Relaxed structures: KGeF2Cl

Films of KGeF2Cl with (010) faces were cut to different thicknesses. Each has the bulk's composition, and bare surfaces. Indices refer to the conventional cell of the ordered crystal (P21/m). The in-plane lattice was held at the bulk's, and all atoms relaxed.

KGeF2Cl (P21/m), relaxed in PBEsol:
{"group": "P2_1/m", "cell": {"a": 5.422, "b": 5.853, "c": 7.108, "beta": 106.22}, "sites": [["Cl", "2e", 0.1893, 0.75, 0.1494], ["F", "4f", 0.2751, 0.0259, 0.6772], ["Ge", "2e", 0.3695, 0.25, 0.8665], ["K", "2e", 0.1324, 0.25, 0.3277]]}

KGeF2Cl (P21/m), relaxed in r2SCAN+D3(BJ):
{"group": "P2_1/m", "cell": {"a": 5.486, "b": 5.864, "c": 6.939, "beta": 106.41}, "sites": [["Cl", "2e", 0.2022, 0.75, 0.1642], ["F", "4f", 0.2713, 0.0281, 0.6785], ["Ge", "2e", 0.3745, 0.25, 0.8694], ["K", "2e", 0.1275, 0.25, 0.3238]]}

The (010) surface of KGeF2Cl (P21/m), 5.9 Å film, relaxed in HSE06:
10
Lattice="7.2784 -0.0912 0 -1.6413 5.4309 0 0 0 18.5514" pbc="T T F"
F 3.884 1.517 6.528
Ge 5.412 1.879 7.426
Cl 4.939 4.199 7.687
K 1.998 0.624 8.075
F 4.563 1.416 9.013
F 1.074 3.924 9.538
K 3.64 4.715 10.477
Cl 0.698 1.141 10.864
Ge 0.226 3.461 11.126
F 1.753 3.823 12.024

The (010) surface of KGeF2Cl (P21/m), 5.9 Å film, relaxed in PBEsol:
10
Lattice="7.1077 0.0148 0 -1.525 5.2024 0 0 0 18.5514" pbc="T T F"
F 3.967 1.494 6.669
Cl 4.881 4.307 7.64
Ge 5.419 1.963 7.656
K 1.966 0.822 8.129
F 4.444 1.624 9.233
F 1.138 3.593 9.319
K 3.616 4.395 10.422
Cl 0.702 0.91 10.911
Ge 0.164 3.255 10.895
F 1.616 3.723 11.882

The (010) surface of KGeF2Cl (P21/m), 5.9 Å film, relaxed in r2SCAN:
10
Lattice="7.0297 -0.0803 0 -1.5781 5.3423 0 0 0 18.5514" pbc="T T F"
F 3.989 1.396 6.585
Ge 5.397 1.887 7.598
Cl 4.721 4.167 7.697
K 1.964 0.699 8.038
F 4.436 1.44 9.124
F 1.016 3.822 9.427
K 3.488 4.563 10.514
Cl 0.73 1.094 10.854
Ge 0.055 3.375 10.953
F 1.463 3.865 11.966

The (010) surface of KGeF2Cl (P21/m), 5.9 Å film, relaxed in r2SCAN+D3(BJ):
10
Lattice="6.9415 -0.0371 0 -1.5269 5.2704 0 0 0 18.5514" pbc="T T F"
F 3.967 1.414 6.597
Ge 5.36 1.922 7.62
Cl 4.66 4.195 7.679
K 1.941 0.731 8.04
F 4.383 1.493 9.145
F 1.031 3.74 9.406
K 3.473 4.502 10.512
Cl 0.755 1.038 10.873
Ge 0.055 3.312 10.931
F 1.448 3.819 11.955

The (010) surface of KGeF2Cl (P21/m), 8.8 Å film, relaxed in HSE06:
15
Lattice="7.2784 -0.0912 0 -1.6413 5.4309 0 0 0 21.4806" pbc="T T F"
F 4.053 1.58 6.407
Ge 5.547 1.869 7.388
Cl 5.074 4.156 7.821
K 2.154 0.641 7.904
F 4.649 1.298 8.897
F 1.219 3.969 9.435
Cl 0.869 1.187 10.74
Ge 0.031 3.446 10.74
K 3.581 4.832 10.74
F 1.219 3.969 12.046
F 4.649 1.298 12.583
K 2.154 0.641 13.577
Cl 5.074 4.156 13.659
Ge 5.547 1.869 14.092
F 4.053 1.58 15.074

The (010) surface of KGeF2Cl (P21/m), 8.8 Å film, relaxed in PBEsol:
15
Lattice="7.1077 0.0148 0 -1.525 5.2024 0 0 0 21.4806" pbc="T T F"
F 4.123 1.484 6.531
Ge 5.528 1.866 7.625
Cl 4.98 4.196 7.85
K 2.118 0.751 7.973
F 4.496 1.404 9.103
F 1.218 3.774 9.417
Cl 0.775 1.01 10.74
Ge -0.007 3.315 10.74
K 3.543 4.538 10.74
F 1.218 3.774 12.064
F 4.496 1.404 12.377
K 2.118 0.751 13.508
Cl 4.98 4.196 13.631
Ge 5.528 1.866 13.856
F 4.123 1.484 14.949

The (010) surface of KGeF2Cl (P21/m), 8.8 Å film, relaxed in r2SCAN:
15
Lattice="7.0297 -0.0803 0 -1.5781 5.3423 0 0 0 21.4806" pbc="T T F"
F 4.084 1.454 6.472
Ge 5.464 1.882 7.552
Cl 4.777 4.146 7.813
K 2.075 0.671 7.906
F 4.481 1.337 9.014
F 1.122 3.904 9.435
Cl 0.835 1.137 10.74
Ge -0.062 3.371 10.74
K 3.439 4.678 10.74
F 1.122 3.904 12.046
F 4.481 1.337 12.467
K 2.075 0.671 13.574
Cl 4.777 4.146 13.668
Ge 5.464 1.882 13.928
F 4.084 1.454 15.009

The (010) surface of KGeF2Cl (P21/m), 8.8 Å film, relaxed in r2SCAN+D3(BJ):
15
Lattice="6.9415 -0.0371 0 -1.5269 5.2704 0 0 0 21.4806" pbc="T T F"
F 4.076 1.449 6.499
Ge 5.429 1.902 7.602
Cl 4.71 4.16 7.812
K 2.051 0.692 7.912
F 4.42 1.379 9.055
F 1.131 3.836 9.432
Cl 0.832 1.087 10.74
Ge -0.058 3.32 10.74
K 3.42 4.602 10.74
F 1.131 3.836 12.049
F 4.42 1.379 12.426
K 2.051 0.692 13.568
Cl 4.71 4.16 13.669
Ge 5.429 1.902 13.878
F 4.076 1.449 14.981

The (010) surface of KGeF2Cl (P21/m), 11.7 Å film, relaxed in HSE06:
20
Lattice="7.2784 -0.0912 0 -1.6413 5.4309 0 0 0 24.4099" pbc="T T F"
F 3.873 1.611 6.364
Ge 5.396 1.881 7.305
Cl 4.951 4.167 7.776
K 2.017 0.639 7.899
F 4.533 1.301 8.832
F 1.082 3.891 9.361
K 3.454 4.81 10.623
Ge -0.026 3.393 10.743
Cl 0.826 1.151 10.775
F 1.197 3.993 11.963
F 4.44 1.346 12.447
Cl 4.811 4.189 13.635
Ge 5.663 1.947 13.667
K 2.183 0.529 13.787
F 4.555 1.448 15.049
F 1.104 4.039 15.577
K 3.621 4.7 16.511
Cl 0.686 1.172 16.633
Ge 0.242 3.459 17.105
F 1.764 3.729 18.046

The (010) surface of KGeF2Cl (P21/m), 11.7 Å film, relaxed in PBEsol:
20
Lattice="7.1077 0.0148 0 -1.525 5.2024 0 0 0 24.4099" pbc="T T F"
F 3.944 1.653 6.584
Ge 5.343 2.069 7.671
Cl 4.791 4.409 7.797
K 1.927 0.949 8.02
F 4.306 1.636 9.163
F 1.083 3.788 9.286
K 3.414 4.613 10.641
Ge -0.099 3.387 10.672
Cl 0.682 1.092 10.844
F 1.148 3.927 11.917
F 4.435 1.29 12.493
Cl 4.9 4.126 13.566
Ge 5.682 1.83 13.738
K 2.169 0.605 13.769
F 4.5 1.429 15.124
F 1.277 3.581 15.247
K 3.656 4.268 16.39
Cl 0.792 0.808 16.613
Ge 0.24 3.148 16.739
F 1.638 3.564 17.826

The (010) surface of KGeF2Cl (P21/m), 11.7 Å film, relaxed in r2SCAN:
20
Lattice="7.0297 -0.0803 0 -1.5781 5.3423 0 0 0 24.4099" pbc="T T F"
F 3.991 1.474 6.457
Ge 5.383 1.905 7.52
Cl 4.706 4.172 7.773
K 1.988 0.701 7.91
F 4.41 1.369 8.995
F 1.047 3.859 9.364
Ge -0.091 3.355 10.721
K 3.365 4.677 10.663
Cl 0.812 1.128 10.777
F 1.106 3.948 11.968
F 4.345 1.314 12.441
Cl 4.639 4.134 13.633
K 2.086 0.585 13.746
Ge 5.543 1.907 13.689
F 4.405 1.403 15.046
F 1.042 3.893 15.415
K 3.464 4.561 16.5
Cl 0.746 1.09 16.637
Ge 0.069 3.357 16.889
F 1.461 3.788 17.953

The (010) surface of KGeF2Cl (P21/m), 11.7 Å film, relaxed in r2SCAN+D3(BJ):
20
Lattice="6.9415 -0.0371 0 -1.5269 5.2704 0 0 0 24.4099" pbc="T T F"
F 3.998 1.481 6.506
Ge 5.362 1.937 7.593
Cl 4.655 4.201 7.788
K 1.979 0.736 7.938
F 4.361 1.427 9.058
F 1.069 3.801 9.381
Ge -0.076 3.312 10.74
K 3.359 4.61 10.678
Cl 0.815 1.082 10.793
F 1.128 3.881 11.991
F 4.287 1.352 12.419
Cl 4.599 4.151 13.617
K 2.055 0.624 13.732
Ge 5.491 1.922 13.67
F 4.345 1.433 15.029
F 1.054 3.807 15.352
K 3.436 4.497 16.472
Cl 0.76 1.033 16.621
Ge 0.053 3.296 16.817
F 1.416 3.752 17.904
